Relaxed structures: P42/mnm IrO2(100) on P4/mbm Mo3B2(110)

2 cells of IrO2(100) on 1 of Mo3B2(110), with [001] along [001]; the film is strained by −0.5% and −4.9% in the plane and +4.0% along its normal. The learned potential PET-MAD placed the film on the substrate, for up to three pairs of terminations. DFT then relaxed up to 6 Å on each side of the interface, with the rest of the substrate held and the rest of the film rigid, and the same atoms of each slab alone.

The interface (12 B, 12 Ir, 18 Mo and 24 O atoms), relaxed in r2SCAN+rVV10:
66
Lattice="3.1421 0 0 0 8.5 0 0 0 40.32" pbc="T T F"
Mo 1.569 0.541 7.346
Mo 1.571 3.709 7.345
B 3.141 5.435 7.285
B 3.14 7.317 7.283
B 3.14 2.123 8.038
Mo 1.57 6.376 8.64
Mo 3.14 0.031 9.293
Mo 3.14 4.221 9.291
Mo 1.571 2.127 9.974
B 0.001 6.375 10.478
B 0 1.175 11.428
B 0 3.077 11.427
Mo 1.571 4.911 11.454
Mo 1.571 7.842 11.453
B 0 6.375 12.385
Mo 1.571 2.125 12.896
Mo 0 0.014 13.548
Mo 0 4.238 13.547
Mo 1.571 6.374 14.183
B 0.001 2.128 14.768
B 0 7.37 15.644
Mo 1.572 0.633 15.704
Mo 1.571 3.611 15.704
B 0 5.37 15.657
B 0.001 2.14 16.647
Mo 1.571 6.374 16.942
Mo 0.001 8.469 17.945
Mo 0 4.26 18.011
Mo 1.571 2.199 18.293
B 0 6.507 18.722
O 0.003 1.148 19.606
O 0.001 5.472 19.674
Ir 1.573 4.299 20.333
Ir 1.574 0.076 20.424
O 0.002 3.402 21.165
O 0.003 7.663 21.23
O 1.573 1.267 22.024
O 1.573 5.531 22.002
Ir 0.001 2.231 22.762
Ir 0.002 6.465 22.782
O 1.573 3.136 23.578
O 1.573 7.364 23.6
O 0.003 1.01 24.285
O 0.003 5.245 24.283
Ir 1.573 0.115 25.096
Ir 1.573 4.359 25.098
O 0.002 3.477 25.922
O 0.002 7.727 25.922
O 1.575 1.354 26.607
O 1.575 5.604 26.607
Ir 0.003 2.246 27.429
Ir 0.003 6.496 27.429
O 1.573 3.136 28.261
O 1.573 7.386 28.261
O 0.002 1.011 28.942
O 0.002 5.261 28.942
Ir 1.573 0.115 29.775
Ir 1.573 4.365 29.775
O 0.002 3.426 30.561
O 0.002 7.677 30.561
O 1.569 1.349 31.276
O 1.569 5.599 31.276
Ir 3.14 2.287 32.11
Ir 3.14 6.537 32.11
O 1.57 2.856 33.096
O 1.57 7.106 33.096

The slab of P4/mbm Mo3B2(110) alone (12 B and 18 Mo atoms), relaxed in r2SCAN+rVV10:
30
Lattice="3.1421 0 0 0 8.5 0 0 0 25.6" pbc="T T F"
Mo 1.569 0.541 7.218
Mo 1.571 3.709 7.216
B 3.141 5.435 7.157
B 3.14 7.317 7.155
B 3.14 2.123 7.91
Mo 1.57 6.376 8.511
Mo 3.14 0.031 9.165
Mo 3.14 4.221 9.163
Mo 1.571 2.127 9.845
B 0.001 6.375 10.349
B 0 1.175 11.299
B 0 3.077 11.298
Mo 1.571 4.911 11.325
Mo 1.571 7.842 11.325
B 0 6.375 12.256
Mo 1.571 2.125 12.768
Mo 0 0.004 13.41
Mo 0 4.246 13.411
Mo 1.571 6.375 14.086
B 0 2.125 14.624
B 0 5.39 15.535
B 0 7.36 15.535
Mo 1.571 0.634 15.568
Mo 1.571 3.617 15.568
B 0 2.125 16.478
Mo 1.571 6.375 16.914
Mo 0 4.274 17.781
Mo 0 8.476 17.781
Mo 1.571 2.125 18.068
B 0 6.375 18.486

The strained slab of P42/mnm IrO2(100) alone (12 Ir and 24 O atoms), relaxed in r2SCAN+rVV10:
36
Lattice="3.1421 0 0 0 8.5 0 0 0 26.88" pbc="T T F"
O 0.003 0.86 6.702
O 0.004 5.109 6.702
Ir 1.575 0.157 7.606
Ir 1.575 4.407 7.606
O 0.003 3.467 8.42
O 0.003 7.717 8.42
O 1.575 1.286 9.18
O 1.575 5.536 9.18
Ir 0.004 2.253 9.93
Ir 0.004 6.503 9.93
O 1.575 3.142 10.766
O 1.575 7.392 10.766
O 0.004 1.012 11.453
O 0.004 5.262 11.453
Ir 1.575 0.124 12.276
Ir 1.575 4.374 12.276
O 0.004 3.485 13.098
O 0.004 7.735 13.098
O 1.576 1.363 13.784
O 1.576 5.613 13.784
Ir 0.005 2.254 14.605
Ir 0.005 6.504 14.605
O 1.575 3.145 15.438
O 1.575 7.395 15.438
O 0.003 1.019 16.119
O 0.003 5.269 16.119
Ir 1.575 0.124 16.951
Ir 1.575 4.374 16.951
O 0.003 3.435 17.737
O 0.003 7.685 17.737
O 1.571 1.358 18.452
O 1.571 5.608 18.452
Ir 0 2.295 19.286
Ir 0 6.545 19.286
O 1.572 2.865 20.272
O 1.572 7.115 20.272

The interface (12 B, 12 Ir, 18 Mo and 24 O atoms), relaxed in r2SCAN+rVV10:
66
Lattice="3.1421 0 0 0 8.5 0 0 0 40.32" pbc="T T F"
B 3.14 2.123 6.962
Mo 1.571 0.657 7.681
Mo 1.569 3.595 7.678
B 3.139 5.463 7.745
B 3.139 7.288 7.747
B 3.141 2.124 8.677
Mo 1.569 6.373 9.094
Mo 3.141 0 9.775
Mo 3.141 4.248 9.773
Mo 1.57 2.125 10.411
B 0 6.374 10.947
B 0 1.168 11.894
B 0 3.082 11.894
Mo 1.571 4.907 11.894
Mo 1.571 7.843 11.894
B 0 6.375 12.851
Mo 1.571 2.125 13.362
Mo 0 4.255 14.012
Mo 3.142 8.491 14.005
Mo 1.571 6.357 14.659
B 0 2.126 15.198
Mo 1.571 0.632 16.103
Mo 1.571 3.6 16.148
B 0 7.336 16.124
B 0 5.382 16.196
B 0 2.111 17.07
Mo 1.571 6.465 17.465
Mo 0 8.481 18.326
Mo 0 4.31 18.434
Mo 1.571 2.243 18.7
O 3.141 1.15 19.966
O 3.142 5.396 20.025
Ir 1.57 0.027 20.692
Ir 1.571 4.251 20.655
O 3.141 3.358 21.516
O 3.141 7.598 21.479
O 1.57 1.219 22.344
O 1.572 5.504 22.318
Ir 3.141 2.184 23.079
Ir 0 6.44 23.072
O 1.57 3.086 23.89
O 1.572 7.334 23.891
O 3.142 0.959 24.591
O 3.142 5.217 24.581
Ir 1.571 0.071 25.4
Ir 1.571 4.326 25.397
O 3.141 3.438 26.224
O 3.141 7.688 26.224
O 1.572 1.315 26.909
O 1.572 5.565 26.909
Ir 0 2.207 27.731
Ir 0 6.457 27.731
O 1.57 3.097 28.563
O 1.57 7.347 28.563
O 3.141 0.972 29.244
O 3.141 5.222 29.244
Ir 1.57 0.076 30.076
Ir 1.57 4.327 30.076
O 3.141 3.388 30.862
O 3.141 7.638 30.862
O 1.566 1.31 31.578
O 1.566 5.56 31.578
Ir 3.137 2.248 32.412
Ir 3.137 6.498 32.412
O 1.567 2.817 33.397
O 1.567 7.067 33.397

The slab of P4/mbm Mo3B2(110) alone (12 B and 18 Mo atoms), relaxed in r2SCAN+rVV10:
30
Lattice="3.1421 0 0 0 8.5 0 0 0 25.6" pbc="T T F"
B 3.14 2.123 6.958
Mo 1.571 0.657 7.677
Mo 1.569 3.595 7.674
B 3.139 5.463 7.741
B 3.139 7.288 7.743
B 3.141 2.124 8.673
Mo 1.569 6.373 9.09
Mo 3.141 0 9.771
Mo 3.141 4.248 9.769
Mo 1.57 2.125 10.408
B 0 6.374 10.943
B 0 1.168 11.89
B 0 3.082 11.89
Mo 1.571 4.907 11.89
Mo 1.571 7.843 11.89
B 0 6.375 12.847
Mo 1.571 2.125 13.358
Mo 3.141 -0.001 14.01
Mo 3.142 4.25 14.01
Mo 1.571 6.375 14.65
B 0 2.125 15.192
Mo 1.571 0.622 16.151
Mo 1.571 3.627 16.151
B 0 5.421 16.154
B 0 7.328 16.154
B 0 2.125 17.035
Mo 1.571 6.375 17.498
Mo 0 0.025 18.288
Mo 0 4.225 18.288
Mo 1.571 2.125 18.645

The interface (12 B, 12 Ir, 18 Mo and 24 O atoms), relaxed in r2SCAN+rVV10:
66
Lattice="3.1421 0 0 0 8.5 0 0 0 40.32" pbc="T T F"
Mo 1.572 2.123 7.117
Mo 0 0.018 7.511
Mo 0.003 4.234 7.515
Mo 1.57 6.375 8.261
B 3.142 2.126 8.717
Mo 1.571 0.619 9.627
Mo 1.572 3.633 9.628
B 3.141 5.431 9.625
B 3.142 7.319 9.624
B 0 2.124 10.582
Mo 1.57 6.375 11.119
Mo 3.139 4.256 11.757
Mo 3.141 8.492 11.757
Mo 1.571 2.125 12.403
B 0 6.375 12.914
B 3.142 1.158 13.886
B 3.142 3.063 13.88
Mo 1.57 4.882 13.876
Mo 1.571 7.862 13.9
B 3.141 6.383 14.823
Mo 1.57 2.116 15.31
Mo 3.141 4.26 15.961
Mo 3.141 0.001 16.086
Mo 1.57 6.378 16.631
B 3.141 2.187 17.114
B 3.141 5.465 17.934
Mo 1.57 0.731 18.094
Mo 1.57 3.725 18.224
B 3.141 7.176 18.262
B 3.141 2.162 18.881
O 1.57 0.256 19.994
O 1.57 4.566 19.967
Ir 3.142 3.422 20.541
Ir 3.141 7.652 20.492
O 1.57 6.713 21.286
O 1.57 2.529 21.381
O 0 0.373 22.171
O 0 4.63 22.184
Ir 1.571 1.328 22.91
Ir 1.571 5.597 22.891
O 0 2.232 23.727
O 0 6.505 23.701
O 1.571 0.11 24.421
O 1.571 4.388 24.413
Ir 3.142 3.484 25.224
Ir 3.142 7.724 25.228
O 1.57 2.592 26.051
O 1.57 6.842 26.051
O 0.001 0.469 26.737
O 0.001 4.719 26.737
Ir 1.571 1.361 27.558
Ir 1.571 5.611 27.558
O 3.142 2.251 28.391
O 3.142 6.501 28.391
O 1.57 0.126 29.072
O 1.57 4.375 29.072
Ir 3.141 3.48 29.904
Ir 3.141 7.73 29.904
O 1.57 2.541 30.69
O 1.57 6.791 30.69
O 3.137 0.464 31.405
O 3.137 4.714 31.405
Ir 1.566 1.401 32.239
Ir 1.566 5.652 32.239
O 3.139 1.971 33.225
O 3.139 6.221 33.225

The slab of P4/mbm Mo3B2(110) alone (12 B and 18 Mo atoms), relaxed in r2SCAN+rVV10:
30
Lattice="3.1421 0 0 0 8.5 0 0 0 25.6" pbc="T T F"
Mo 1.572 2.123 6.959
Mo 0 0.018 7.354
Mo 0.003 4.234 7.357
Mo 1.57 6.375 8.103
B 3.142 2.126 8.559
Mo 1.571 0.619 9.469
Mo 1.572 3.633 9.47
B 3.141 5.431 9.467
B 3.142 7.319 9.466
B 0 2.124 10.425
Mo 1.57 6.375 10.961
Mo 3.139 4.256 11.599
Mo 3.141 8.492 11.599
Mo 1.571 2.125 12.245
B 0 6.375 12.756
B 3.142 1.175 13.725
B 3.142 3.073 13.725
Mo 1.57 4.884 13.72
Mo 1.571 7.865 13.72
B 3.141 6.375 14.674
Mo 1.57 2.124 15.201
Mo 3.142 4.262 15.855
Mo 3.142 8.488 15.855
Mo 1.57 6.375 16.498
B 3.142 2.125 16.93
B 3.142 5.464 17.912
B 3.142 7.284 17.912
Mo 1.57 0.655 17.964
Mo 1.57 3.594 17.964
B 3.141 2.125 18.655
